Relaxed structures from a DFT study of N at the (11-23)[1-100] symmetric tilt grain boundary in hcp Ru

They can include metastable forms and reference structures, such as a clean host or a free molecule. Learned potentials proposed many of the starting structures, and made any amorphous part.

A periodic cell (1 N and 156 Ru atoms), relaxed in r2SCAN with the first 21 atoms held:
157
Lattice="7.0255 -5.8839 0 7.0255 5.8839 0 0 0 26.038" pbc="T T T"
Ru 4.684 -3.165 0
Ru 9.367 -3.165 0
Ru 7.025 2.719 0
Ru 1.209 0.243 0.578
Ru 5.892 0.243 0.578
Ru 10.576 0.243 0.578
Ru 6.915 -2.147 1.208
Ru 4.573 3.737 1.208
Ru 9.257 3.737 1.208
Ru 6.079 -4.632 1.687
Ru 3.737 1.252 1.687
Ru 8.42 1.252 1.687
Ru 7.972 -4.632 24.351
Ru 5.631 1.252 24.351
Ru 10.314 1.252 24.351
Ru 7.135 -2.147 24.83
Ru 4.794 3.737 24.83
Ru 9.478 3.737 24.83
Ru 3.475 0.243 25.46
Ru 8.159 0.243 25.46
Ru 12.842 0.243 25.46
Ru 4.517 -1.284 2.026
Ru 9.2 -1.283 2.025
Ru 6.859 4.6 2.024
Ru 8.406 -3.746 2.551
Ru 6.064 2.138 2.55
Ru 10.747 2.138 2.553
Ru 2.171 -0.318 3.071
Ru 6.853 -0.319 3.075
Ru 11.536 -0.318 3.073
Ru 6.066 -2.77 3.59
Ru 3.724 3.114 3.586
Ru 8.41 3.115 3.589
Ru 6.867 -5.254 4.07
Ru 4.528 0.624 4.071
Ru 9.208 0.628 4.075
Ru 3.733 -1.854 4.528
Ru 8.418 -1.851 4.529
Ru 6.078 4.035 4.527
Ru 2.171 1.569 5.017
Ru 6.854 1.568 5.022
Ru 11.537 1.57 5.022
Ru 1.401 -0.897 5.514
Ru 6.083 -0.901 5.524
Ru 10.765 -0.898 5.518
Ru 6.867 -3.371 6.004
Ru 4.53 2.51 5.995
Ru 9.21 2.51 6.01
Ru 3.738 0.034 6.492
Ru 8.416 0.035 6.503
Ru 13.102 0.031 6.497
Ru 4.525 -2.448 6.988
Ru 9.199 -2.436 6.98
Ru 6.872 3.438 6.977
Ru 1.401 0.967 7.472
Ru 6.089 0.962 7.48
Ru 10.77 0.96 7.478
Ru 2.186 -1.498 7.966
Ru 6.858 -1.5 7.97
Ru 11.545 -1.501 7.962
Ru 6.088 -3.982 8.442
Ru 3.729 1.922 8.405
Ru 8.433 1.922 8.459
Ru 4.518 -0.556 8.938
Ru 9.218 -0.567 8.929
Ru 6.879 5.322 8.931
Ru 8.427 -3.061 9.403
Ru 3.744 -3.03 9.422
Ru 6.095 2.85 9.382
Ru 2.204 0.394 9.93
Ru 11.552 0.388 9.925
Ru 6.883 0.408 9.968
Ru 10.792 -2.089 10.422
Ru 8.477 3.851 10.431
Ru 6.056 -2.129 10.485
Ru 4.508 1.389 10.822
Ru 6.867 -4.561 10.943
Ru 9.234 1.363 10.952
Ru 6.059 4.711 11.344
Ru 8.482 -1.259 11.351
Ru 3.75 -1.167 11.392
N 6.616 -0.68 11.642
Ru 4.561 -3.689 11.83
Ru 9.315 -3.69 11.797
Ru 6.996 2.371 11.806
Ru 10.579 -0.222 12.411
Ru 1.199 -0.199 12.453
Ru 5.579 0.439 12.839
Ru 4.671 3.026 12.973
Ru 9.305 3.131 12.999
Ru 7.097 -2.92 13.123
Ru 12.793 -0.36 13.689
Ru 7.979 -0.333 13.655
Ru 3.337 -0.367 13.771
Ru 4.787 -3.806 14.232
Ru 9.451 -3.799 14.24
Ru 7.123 2.111 14.248
Ru 5.631 -1.321 14.685
Ru 10.322 -1.303 14.666
Ru 7.955 4.597 14.739
Ru 9.493 1.185 15.037
Ru 7.162 -4.661 15.091
Ru 4.799 1.189 15.182
Ru 3.262 -2.223 15.587
Ru 7.965 -2.189 15.588
Ru 5.605 3.69 15.603
Ru 7.164 0.275 16.147
Ru 11.848 0.267 16.128
Ru 2.473 0.278 16.163
Ru 5.619 -3.152 16.637
Ru 10.294 -3.134 16.631
Ru 7.971 2.732 16.631
Ru 4.833 -0.666 17.102
Ru 9.508 -0.646 17.096
Ru 7.159 5.221 17.124
Ru 7.956 -4.056 17.587
Ru 5.624 1.825 17.608
Ru 10.3 1.82 17.576
Ru 2.501 -1.593 18.075
Ru 7.181 -1.592 18.07
Ru 11.861 -1.591 18.075
Ru 3.283 0.882 18.568
Ru 7.961 0.883 18.569
Ru 12.641 0.885 18.565
Ru 4.832 -2.528 19.055
Ru 9.518 -2.518 19.054
Ru 7.183 3.369 19.061
Ru 0.946 -0.035 19.546
Ru 5.625 -0.036 19.546
Ru 10.309 -0.036 19.54
Ru 7.178 -3.439 20.033
Ru 4.837 2.447 20.039
Ru 9.523 2.445 20.033
Ru 3.284 -0.957 20.521
Ru 7.966 -0.956 20.521
Ru 12.651 -0.958 20.523
Ru 2.508 1.516 21.016
Ru 7.191 1.516 21.018
Ru 11.876 1.513 21.014
Ru 5.632 -1.897 21.508
Ru 10.315 -1.896 21.506
Ru 7.975 3.983 21.507
Ru 7.181 -5.298 21.971
Ru 4.839 0.585 21.971
Ru 9.523 0.585 21.969
Ru 7.982 -2.801 22.45
Ru 5.64 3.084 22.452
Ru 10.324 3.083 22.451
Ru 2.51 -0.345 22.964
Ru 7.194 -0.346 22.964
Ru 11.878 -0.345 22.964
Ru 5.648 -3.769 23.486
Ru 3.307 2.115 23.486
Ru 7.991 2.115 23.486
Ru 4.847 -1.301 24.011
Ru 9.532 -1.299 24.012
Ru 7.19 4.585 24.012

A periodic cell (1 N and 155 Ru atoms), relaxed in r2SCAN with the first 21 atoms held:
156
Lattice="7.0255 -5.8839 0 7.0255 5.8839 0 0 0 26.038" pbc="T T T"
Ru 4.684 -3.165 0
Ru 9.367 -3.165 0
Ru 7.025 2.719 0
Ru 1.209 0.243 0.578
Ru 5.892 0.243 0.578
Ru 10.576 0.243 0.578
Ru 6.915 -2.147 1.208
Ru 4.573 3.737 1.208
Ru 9.257 3.737 1.208
Ru 6.079 -4.632 1.687
Ru 3.737 1.252 1.687
Ru 8.42 1.252 1.687
Ru 7.972 -4.632 24.351
Ru 5.631 1.252 24.351
Ru 10.314 1.252 24.351
Ru 7.135 -2.147 24.83
Ru 4.794 3.737 24.83
Ru 9.478 3.737 24.83
Ru 3.475 0.243 25.46
Ru 8.159 0.243 25.46
Ru 12.842 0.243 25.46
Ru 4.522 -1.301 2.042
Ru 9.208 -1.302 2.043
Ru 6.864 4.582 2.04
Ru 8.403 -3.77 2.562
Ru 6.06 2.114 2.566
Ru 10.744 2.114 2.561
Ru 11.544 -0.351 3.088
Ru 2.177 -0.349 3.086
Ru 6.861 -0.348 3.086
Ru 6.073 -2.808 3.602
Ru 3.731 3.077 3.602
Ru 8.413 3.077 3.601
Ru 6.871 -5.299 4.082
Ru 4.531 0.581 4.084
Ru 9.215 0.583 4.082
Ru 3.737 -1.904 4.552
Ru 8.421 -1.904 4.551
Ru 6.081 3.977 4.554
Ru 2.179 1.507 5.041
Ru 6.864 1.508 5.046
Ru 11.548 1.511 5.039
Ru 1.399 -0.959 5.535
Ru 6.087 -0.96 5.537
Ru 10.774 -0.959 5.536
Ru 6.872 -3.443 6.027
Ru 4.533 2.433 6.035
Ru 9.216 2.442 6.03
Ru 3.742 -0.041 6.52
Ru 8.43 -0.045 6.522
Ru 13.111 -0.049 6.524
Ru 4.532 -2.521 7.014
Ru 9.226 -2.529 7.008
Ru 6.877 3.356 7.021
Ru 1.415 0.871 7.496
Ru 6.093 0.875 7.511
Ru 10.776 0.871 7.49
Ru 2.182 -1.605 7.999
Ru 6.883 -1.593 7.984
Ru 11.558 -1.607 7.999
Ru 6.094 -4.051 8.494
Ru 3.762 1.813 8.49
Ru 8.431 1.81 8.496
Ru 4.556 -0.675 8.964
Ru 9.234 -0.672 8.955
Ru 6.892 5.222 8.957
Ru 8.443 -3.173 9.428
Ru 10.768 2.737 9.443
Ru 6.081 2.696 9.482
Ru 2.219 0.253 9.931
Ru 11.551 0.261 9.904
Ru 6.888 0.266 9.959
Ru 6.118 -2.217 10.439
Ru 10.772 -2.246 10.486
Ru 8.439 3.693 10.496
Ru 6.878 -4.661 10.975
Ru 9.216 1.216 11.022
Ru 4.659 1.135 11.205
Ru 6.034 4.596 11.336
Ru 3.831 -1.321 11.362
Ru 8.45 -1.34 11.351
Ru 4.621 -3.808 11.811
Ru 9.277 -3.84 11.817
Ru 6.992 2.087 11.837
Ru 10.66 -0.337 12.347
Ru 1.182 -0.342 12.353
N 4.914 -0.339 12.687
Ru 9.38 3.118 13.036
Ru 7.092 -2.781 13.06
Ru 4.694 3.14 13.055
Ru 8.011 -0.21 13.493
Ru 12.845 -0.176 13.594
Ru 3.273 -0.111 13.662
Ru 4.775 -3.639 14.215
Ru 9.41 -3.628 14.246
Ru 7.08 2.243 14.228
Ru 5.634 -1.087 14.432
Ru 10.243 -1.168 14.663
Ru 7.941 4.696 14.697
Ru 9.483 1.332 15.016
Ru 7.154 -4.517 15.093
Ru 4.804 1.409 15.123
Ru 7.905 -2.036 15.54
Ru 3.248 -2.096 15.56
Ru 5.597 3.832 15.574
Ru 7.138 0.403 16.046
Ru 2.478 0.396 16.111
Ru 11.835 0.397 16.072
Ru 5.615 -3.014 16.592
Ru 10.287 -3.009 16.621
Ru 7.973 2.851 16.598
Ru 4.833 -0.559 17.02
Ru 9.487 -0.546 17.08
Ru 7.156 5.333 17.088
Ru 10.289 1.932 17.539
Ru 7.947 -3.946 17.561
Ru 5.605 1.935 17.555
Ru 2.499 -1.487 18.044
Ru 7.169 -1.483 18.044
Ru 11.855 -1.477 18.051
Ru 3.278 0.978 18.546
Ru 7.944 0.978 18.53
Ru 12.632 0.986 18.525
Ru 4.826 -2.431 19.021
Ru 9.511 -2.432 19.035
Ru 7.175 3.454 19.028
Ru 0.939 0.05 19.519
Ru 5.616 0.047 19.508
Ru 10.301 0.048 19.518
Ru 7.173 -3.362 20.01
Ru 4.835 2.52 20.014
Ru 9.517 2.516 20.006
Ru 3.275 -0.892 20.498
Ru 7.957 -0.889 20.501
Ru 12.643 -0.89 20.5
Ru 2.505 1.577 21.002
Ru 7.187 1.574 20.997
Ru 11.874 1.58 20.995
Ru 5.626 -1.841 21.488
Ru 10.311 -1.841 21.493
Ru 7.969 4.038 21.489
Ru 4.837 0.635 21.95
Ru 7.179 -5.248 21.952
Ru 9.52 0.634 21.951
Ru 7.978 -2.763 22.436
Ru 5.636 3.121 22.436
Ru 10.32 3.12 22.435
Ru 2.51 -0.315 22.954
Ru 7.193 -0.314 22.955
Ru 11.878 -0.313 22.955
Ru 5.644 -3.743 23.474
Ru 3.302 2.141 23.477
Ru 7.985 2.142 23.476
Ru 4.847 -1.283 24.002
Ru 9.531 -1.282 24.003
Ru 7.189 4.602 24.003

A slab (1 N and 156 Ru atoms, net moment 1.5 μB), relaxed in r2SCAN with the first 21 atoms held:
157
Lattice="7.0255 -5.8839 0 7.0255 5.8839 0 0 0 37.92" pbc="T T F"
Ru 7.97 -4.627 17.519
Ru 5.629 1.257 17.519
Ru 10.313 1.257 17.519
Ru 7.13 -2.144 17.993
Ru 4.789 3.74 17.993
Ru 9.473 3.74 17.993
Ru 3.472 0.247 18.628
Ru 8.156 0.247 18.628
Ru 12.84 0.247 18.628
Ru 4.683 -3.158 19.201
Ru 9.366 -3.158 19.201
Ru 7.024 2.726 19.201
Ru 1.205 0.25 19.782
Ru 5.889 0.25 19.782
Ru 10.573 0.25 19.782
Ru 6.915 -2.14 20.409
Ru 4.573 3.744 20.409
Ru 9.257 3.744 20.409
Ru 6.074 -4.626 20.891
Ru 3.732 1.258 20.891
Ru 8.415 1.258 20.891
N 3.69 1.418 5.986
Ru 7.174 -2.759 6.492
Ru 4.794 2.974 6.47
Ru 9.556 3.152 6.492
Ru 3.329 -0.25 6.848
Ru 7.955 -0.302 6.942
Ru 12.661 -0.297 6.925
Ru 9.484 -3.672 7.317
Ru 7.213 2.228 7.345
Ru 4.864 -3.673 7.365
Ru 5.612 -1.215 7.795
Ru 10.298 -1.198 7.768
Ru 7.962 4.691 7.771
Ru 9.555 1.272 8.249
Ru 7.213 -4.622 8.274
Ru 4.914 1.263 8.331
Ru 3.316 -2.168 8.795
Ru 7.964 -2.137 8.797
Ru 5.65 3.738 8.78
Ru 11.869 0.322 9.238
Ru 2.507 0.324 9.254
Ru 7.18 0.342 9.258
Ru 7.979 2.818 9.729
Ru 5.637 -3.07 9.751
Ru 10.31 -3.065 9.75
Ru 9.551 -0.604 10.231
Ru 7.207 5.282 10.236
Ru 4.86 -0.612 10.253
Ru 7.976 -4.015 10.746
Ru 5.632 1.868 10.748
Ru 10.313 1.871 10.744
Ru 2.509 -1.541 11.225
Ru 7.197 -1.544 11.233
Ru 11.879 -1.546 11.224
Ru 3.295 0.929 11.697
Ru 7.984 0.93 11.697
Ru 12.663 0.922 11.698
Ru 4.854 -2.482 12.206
Ru 9.54 -2.472 12.201
Ru 7.198 3.41 12.198
Ru 0.956 0.013 12.697
Ru 5.639 0.012 12.698
Ru 10.324 0.013 12.693
Ru 7.193 -3.401 13.186
Ru 4.851 2.485 13.189
Ru 9.534 2.483 13.188
Ru 3.293 -0.922 13.672
Ru 7.978 -0.925 13.672
Ru 12.661 -0.924 13.672
Ru 2.519 1.547 14.162
Ru 7.204 1.548 14.162
Ru 11.887 1.546 14.162
Ru 5.64 -1.874 14.659
Ru 10.322 -1.873 14.659
Ru 7.98 4.012 14.659
Ru 7.188 -5.273 15.127
Ru 4.847 0.611 15.127
Ru 9.531 0.613 15.126
Ru 7.987 -2.78 15.607
Ru 5.646 3.104 15.606
Ru 10.33 3.103 15.606
Ru 2.513 -0.328 16.121
Ru 7.196 -0.326 16.122
Ru 11.88 -0.328 16.122
Ru 5.647 -3.752 16.641
Ru 3.305 2.132 16.641
Ru 7.99 2.131 16.642
Ru 4.848 -1.285 17.17
Ru 9.532 -1.286 17.172
Ru 7.19 4.598 17.17
Ru 4.514 -1.284 21.236
Ru 9.197 -1.284 21.236
Ru 6.855 4.6 21.236
Ru 8.396 -3.751 21.764
Ru 6.054 2.133 21.764
Ru 10.738 2.133 21.764
Ru 2.165 -0.325 22.285
Ru 6.849 -0.325 22.285
Ru 11.532 -0.325 22.285
Ru 6.061 -2.779 22.797
Ru 3.719 3.105 22.797
Ru 8.402 3.105 22.797
Ru 6.857 -5.274 23.284
Ru 4.515 0.61 23.284
Ru 9.199 0.61 23.284
Ru 3.724 -1.869 23.748
Ru 8.408 -1.869 23.748
Ru 6.066 4.015 23.748
Ru 2.16 1.55 24.238
Ru 6.844 1.55 24.238
Ru 11.527 1.55 24.238
Ru 1.385 -0.917 24.731
Ru 6.068 -0.917 24.731
Ru 10.752 -0.917 24.731
Ru 6.853 -3.392 25.219
Ru 4.511 2.492 25.219
Ru 9.194 2.492 25.219
Ru 3.724 0.007 25.718
Ru 8.407 0.007 25.718
Ru 13.091 0.007 25.718
Ru 4.51 -2.476 26.213
Ru 9.194 -2.477 26.213
Ru 6.852 3.407 26.213
Ru 1.381 0.932 26.688
Ru 6.065 0.932 26.688
Ru 10.748 0.932 26.688
Ru 2.16 -1.534 27.176
Ru 6.843 -1.534 27.177
Ru 11.527 -1.534 27.177
Ru 6.079 -4.006 27.675
Ru 3.737 1.878 27.675
Ru 8.421 1.878 27.675
Ru 4.506 -0.596 28.173
Ru 9.189 -0.596 28.173
Ru 6.848 5.287 28.173
Ru 3.713 -3.075 28.662
Ru 8.397 -3.075 28.662
Ru 6.055 2.809 28.662
Ru 2.178 0.325 29.124
Ru 6.861 0.325 29.124
Ru 11.545 0.325 29.124
Ru 6.091 -2.137 29.664
Ru 10.775 -2.137 29.664
Ru 8.433 3.747 29.664
Ru 6.817 -4.616 30.136
Ru 4.475 1.268 30.136
Ru 9.158 1.268 30.136
Ru 3.74 -1.195 30.556
Ru 8.424 -1.195 30.556
Ru 6.082 4.689 30.556
Ru 4.489 -3.705 30.974
Ru 9.173 -3.705 30.974
Ru 6.831 2.179 30.974
Ru 1.385 -0.273 31.426
Ru 6.068 -0.273 31.426
Ru 10.752 -0.273 31.426

A slab (1 N and 156 Ru atoms, net moment 1.7 μB), relaxed in r2SCAN with the first 21 atoms held:
157
Lattice="7.0255 -5.8839 0 7.0255 5.8839 0 0 0 37.92" pbc="T T F"
Ru 7.97 -4.627 17.519
Ru 5.629 1.257 17.519
Ru 10.313 1.257 17.519
Ru 7.13 -2.144 17.993
Ru 4.789 3.74 17.993
Ru 9.473 3.74 17.993
Ru 3.472 0.247 18.628
Ru 8.156 0.247 18.628
Ru 12.84 0.247 18.628
Ru 4.683 -3.158 19.201
Ru 9.366 -3.158 19.201
Ru 7.024 2.726 19.201
Ru 1.205 0.25 19.782
Ru 5.889 0.25 19.782
Ru 10.573 0.25 19.782
Ru 6.915 -2.14 20.409
Ru 4.573 3.744 20.409
Ru 9.257 3.744 20.409
Ru 6.074 -4.626 20.891
Ru 3.732 1.258 20.891
Ru 8.415 1.258 20.891
Ru 7.197 -2.757 6.491
Ru 4.855 3.127 6.491
Ru 9.539 3.127 6.491
Ru 3.278 -0.302 6.942
Ru 7.962 -0.302 6.942
Ru 12.646 -0.302 6.942
Ru 4.871 -3.678 7.36
Ru 9.555 -3.678 7.36
Ru 7.213 2.206 7.36
Ru 5.605 -1.213 7.78
Ru 10.288 -1.213 7.78
Ru 7.946 4.671 7.78
Ru 7.22 -4.616 8.256
Ru 4.878 1.268 8.256
Ru 9.562 1.268 8.256
Ru 3.307 -2.156 8.791
Ru 7.991 -2.157 8.791
Ru 5.649 3.727 8.791
Ru 2.5 0.327 9.254
Ru 7.184 0.327 9.254
Ru 11.868 0.327 9.254
Ru 5.635 -3.075 9.742
Ru 10.319 -3.075 9.742
Ru 7.977 2.809 9.742
Ru 4.867 -0.603 10.242
Ru 9.551 -0.603 10.242
Ru 7.209 5.281 10.242
Ru 7.973 -4.014 10.745
Ru 5.631 1.87 10.745
Ru 10.315 1.87 10.745
Ru 2.511 -1.544 11.229
Ru 7.195 -1.544 11.229
Ru 11.878 -1.544 11.229
Ru 3.299 0.928 11.701
Ru 7.983 0.928 11.701
Ru 12.666 0.928 11.701
Ru 4.856 -2.476 12.199
Ru 9.54 -2.476 12.199
Ru 7.198 3.408 12.199
Ru 0.957 0.012 12.697
Ru 5.64 0.012 12.697
Ru 10.324 0.012 12.697
Ru 7.193 -3.4 13.188
Ru 4.851 2.484 13.188
Ru 9.534 2.484 13.188
Ru 3.294 -0.926 13.672
Ru 7.978 -0.926 13.671
Ru 12.661 -0.926 13.671
Ru 2.52 1.545 14.162
Ru 7.204 1.545 14.162
Ru 11.888 1.545 14.162
Ru 5.639 -1.873 14.659
Ru 10.322 -1.873 14.659
Ru 7.981 4.011 14.659
Ru 7.189 -5.273 15.127
Ru 4.847 0.611 15.127
Ru 9.531 0.611 15.127
Ru 7.988 -2.78 15.607
Ru 5.646 3.104 15.607
Ru 10.33 3.105 15.607
Ru 2.513 -0.327 16.122
Ru 7.197 -0.327 16.122
Ru 11.88 -0.327 16.122
Ru 5.647 -3.753 16.642
Ru 3.306 2.131 16.642
Ru 7.99 2.131 16.642
Ru 4.848 -1.285 17.171
Ru 9.532 -1.286 17.17
Ru 7.19 4.598 17.171
Ru 4.513 -1.284 21.235
Ru 9.197 -1.284 21.235
Ru 6.856 4.599 21.238
Ru 8.397 -3.751 21.765
Ru 6.055 2.135 21.763
Ru 10.738 2.132 21.765
Ru 2.166 -0.327 22.286
Ru 6.849 -0.325 22.283
Ru 11.532 -0.324 22.286
Ru 6.06 -2.78 22.798
Ru 3.718 3.104 22.8
Ru 8.402 3.104 22.798
Ru 6.855 -5.274 23.285
Ru 4.515 0.612 23.282
Ru 9.198 0.612 23.281
Ru 3.725 -1.867 23.746
Ru 8.408 -1.871 23.747
Ru 6.065 4.016 23.748
Ru 2.159 1.548 24.243
Ru 11.527 1.548 24.241
Ru 6.844 1.551 24.24
Ru 1.384 -0.919 24.732
Ru 6.068 -0.915 24.727
Ru 10.75 -0.921 24.734
Ru 6.853 -3.394 25.219
Ru 4.51 2.492 25.221
Ru 9.196 2.489 25.215
Ru 3.724 0.004 25.717
Ru 8.407 0 25.722
Ru 13.093 0.005 25.724
Ru 4.509 -2.474 26.213
Ru 9.192 -2.477 26.211
Ru 6.853 3.408 26.211
Ru 1.381 0.932 26.698
Ru 6.064 0.929 26.684
Ru 10.75 0.933 26.693
Ru 2.165 -1.532 27.169
Ru 6.839 -1.538 27.179
Ru 11.531 -1.533 27.174
Ru 6.078 -3.992 27.668
Ru 3.723 1.872 27.677
Ru 8.422 1.863 27.657
Ru 4.501 -0.593 28.168
Ru 9.197 -0.607 28.178
Ru 6.84 5.301 28.187
Ru 3.713 -3.08 28.667
Ru 8.391 -3.088 28.655
Ru 6.058 2.801 28.66
Ru 6.855 0.314 29.123
Ru 11.561 0.344 29.145
Ru 2.167 0.319 29.159
Ru 10.81 -2.116 29.639
Ru 8.412 3.739 29.602
Ru 6.082 -2.143 29.65
Ru 4.475 1.284 30.133
Ru 9.151 1.27 30.129
Ru 6.817 -4.626 30.243
Ru 8.427 -1.194 30.538
Ru 3.736 -1.19 30.574
Ru 6.054 4.609 30.551
Ru 4.44 -3.686 30.991
Ru 9.191 -3.683 31
Ru 6.839 2.163 30.979
Ru 6.061 -0.289 31.424
Ru 10.726 -0.285 31.433
Ru 1.453 -0.548 31.549
N 7.873 -4.724 31.916

A slab (1 N and 156 Ru atoms, net moment 1.9 μB), relaxed in r2SCAN with the first 21 atoms held:
157
Lattice="7.0255 -5.8839 0 7.0255 5.8839 0 0 0 37.92" pbc="T T F"
Ru 7.97 -4.627 17.519
Ru 5.629 1.257 17.519
Ru 10.313 1.257 17.519
Ru 7.13 -2.144 17.993
Ru 4.789 3.74 17.993
Ru 9.473 3.74 17.993
Ru 3.472 0.247 18.628
Ru 8.156 0.247 18.628
Ru 12.84 0.247 18.628
Ru 4.683 -3.158 19.201
Ru 9.366 -3.158 19.201
Ru 7.024 2.726 19.201
Ru 1.205 0.25 19.782
Ru 5.889 0.25 19.782
Ru 10.573 0.25 19.782
Ru 6.915 -2.14 20.409
Ru 4.573 3.744 20.409
Ru 9.257 3.744 20.409
Ru 6.074 -4.626 20.891
Ru 3.732 1.258 20.891
Ru 8.415 1.258 20.891
Ru 7.197 -2.757 6.491
Ru 4.855 3.127 6.491
Ru 9.539 3.127 6.491
Ru 3.278 -0.302 6.942
Ru 7.962 -0.302 6.942
Ru 12.645 -0.302 6.942
Ru 4.871 -3.677 7.36
Ru 9.555 -3.677 7.36
Ru 7.213 2.207 7.36
Ru 5.604 -1.213 7.78
Ru 10.288 -1.213 7.78
Ru 7.946 4.671 7.78
Ru 7.22 -4.615 8.256
Ru 4.878 1.268 8.256
Ru 9.562 1.268 8.256
Ru 3.307 -2.156 8.79
Ru 7.991 -2.156 8.79
Ru 5.649 3.727 8.79
Ru 2.5 0.327 9.254
Ru 7.184 0.327 9.254
Ru 11.867 0.327 9.254
Ru 5.635 -3.074 9.742
Ru 10.319 -3.074 9.742
Ru 7.977 2.809 9.742
Ru 4.867 -0.603 10.242
Ru 9.55 -0.603 10.242
Ru 7.209 5.281 10.242
Ru 7.973 -4.013 10.745
Ru 5.631 1.87 10.745
Ru 10.315 1.87 10.745
Ru 2.511 -1.544 11.229
Ru 7.195 -1.544 11.229
Ru 11.878 -1.544 11.229
Ru 3.299 0.928 11.701
Ru 7.982 0.928 11.701
Ru 12.666 0.928 11.701
Ru 4.856 -2.475 12.198
Ru 9.539 -2.475 12.198
Ru 7.198 3.408 12.198
Ru 0.956 0.013 12.697
Ru 5.64 0.013 12.697
Ru 10.324 0.013 12.697
Ru 7.192 -3.4 13.188
Ru 4.851 2.484 13.188
Ru 9.534 2.484 13.188
Ru 3.294 -0.925 13.671
Ru 7.978 -0.925 13.671
Ru 12.661 -0.926 13.671
Ru 2.52 1.545 14.162
Ru 7.204 1.545 14.162
Ru 11.888 1.545 14.162
Ru 5.639 -1.873 14.659
Ru 10.322 -1.873 14.659
Ru 7.981 4.011 14.659
Ru 7.189 -5.273 15.127
Ru 4.847 0.611 15.127
Ru 9.531 0.611 15.127
Ru 7.988 -2.779 15.607
Ru 5.646 3.104 15.607
Ru 10.33 3.105 15.607
Ru 2.513 -0.327 16.122
Ru 7.196 -0.327 16.122
Ru 11.88 -0.327 16.122
Ru 5.647 -3.752 16.641
Ru 3.305 2.131 16.642
Ru 7.989 2.131 16.642
Ru 4.848 -1.285 17.17
Ru 9.532 -1.285 17.171
Ru 7.19 4.598 17.17
Ru 4.514 -1.285 21.238
Ru 9.198 -1.284 21.235
Ru 6.855 4.6 21.235
Ru 8.396 -3.752 21.765
Ru 6.055 2.133 21.765
Ru 10.738 2.131 21.765
Ru 2.166 -0.325 22.286
Ru 6.849 -0.325 22.285
Ru 11.532 -0.324 22.285
Ru 6.06 -2.779 22.798
Ru 3.718 3.105 22.796
Ru 8.402 3.105 22.797
Ru 6.857 -5.274 23.284
Ru 4.514 0.611 23.284
Ru 9.198 0.611 23.283
Ru 3.726 -1.867 23.749
Ru 8.407 -1.869 23.747
Ru 6.065 4.015 23.746
Ru 2.159 1.549 24.239
Ru 11.527 1.549 24.238
Ru 6.845 1.551 24.24
Ru 1.384 -0.919 24.733
Ru 6.069 -0.916 24.733
Ru 10.75 -0.919 24.73
Ru 6.852 -3.391 25.22
Ru 4.509 2.493 25.219
Ru 9.195 2.49 25.215
Ru 3.724 0.007 25.716
Ru 8.407 0.005 25.715
Ru 13.09 0.007 25.718
Ru 4.513 -2.476 26.217
Ru 9.194 -2.48 26.217
Ru 6.851 3.408 26.212
Ru 1.382 0.931 26.687
Ru 6.064 0.932 26.686
Ru 10.749 0.937 26.685
Ru 2.164 -1.543 27.177
Ru 6.844 -1.535 27.183
Ru 11.526 -1.533 27.176
Ru 6.079 -4.004 27.683
Ru 3.739 1.876 27.677
Ru 8.416 1.872 27.669
Ru 4.503 -0.59 28.168
Ru 9.192 -0.602 28.173
Ru 6.848 5.291 28.175
Ru 3.711 -3.081 28.657
Ru 8.395 -3.066 28.656
Ru 6.066 2.815 28.66
Ru 2.16 0.316 29.088
Ru 6.855 0.333 29.128
Ru 11.542 0.326 29.117
Ru 10.782 -2.126 29.65
Ru 6.071 -2.12 29.655
Ru 8.437 3.741 29.652
Ru 9.163 1.27 30.134
Ru 6.821 -4.6 30.157
Ru 4.503 1.281 30.177
Ru 3.742 -1.159 30.626
Ru 8.408 -1.206 30.574
Ru 6.065 4.686 30.558
Ru 4.482 -3.7 30.968
Ru 9.2 -3.73 30.994
Ru 6.867 2.195 30.972
Ru 1.393 -0.289 31.421
Ru 10.753 -0.274 31.42
Ru 6.184 -0.286 31.455
N 3.238 0.504 31.688
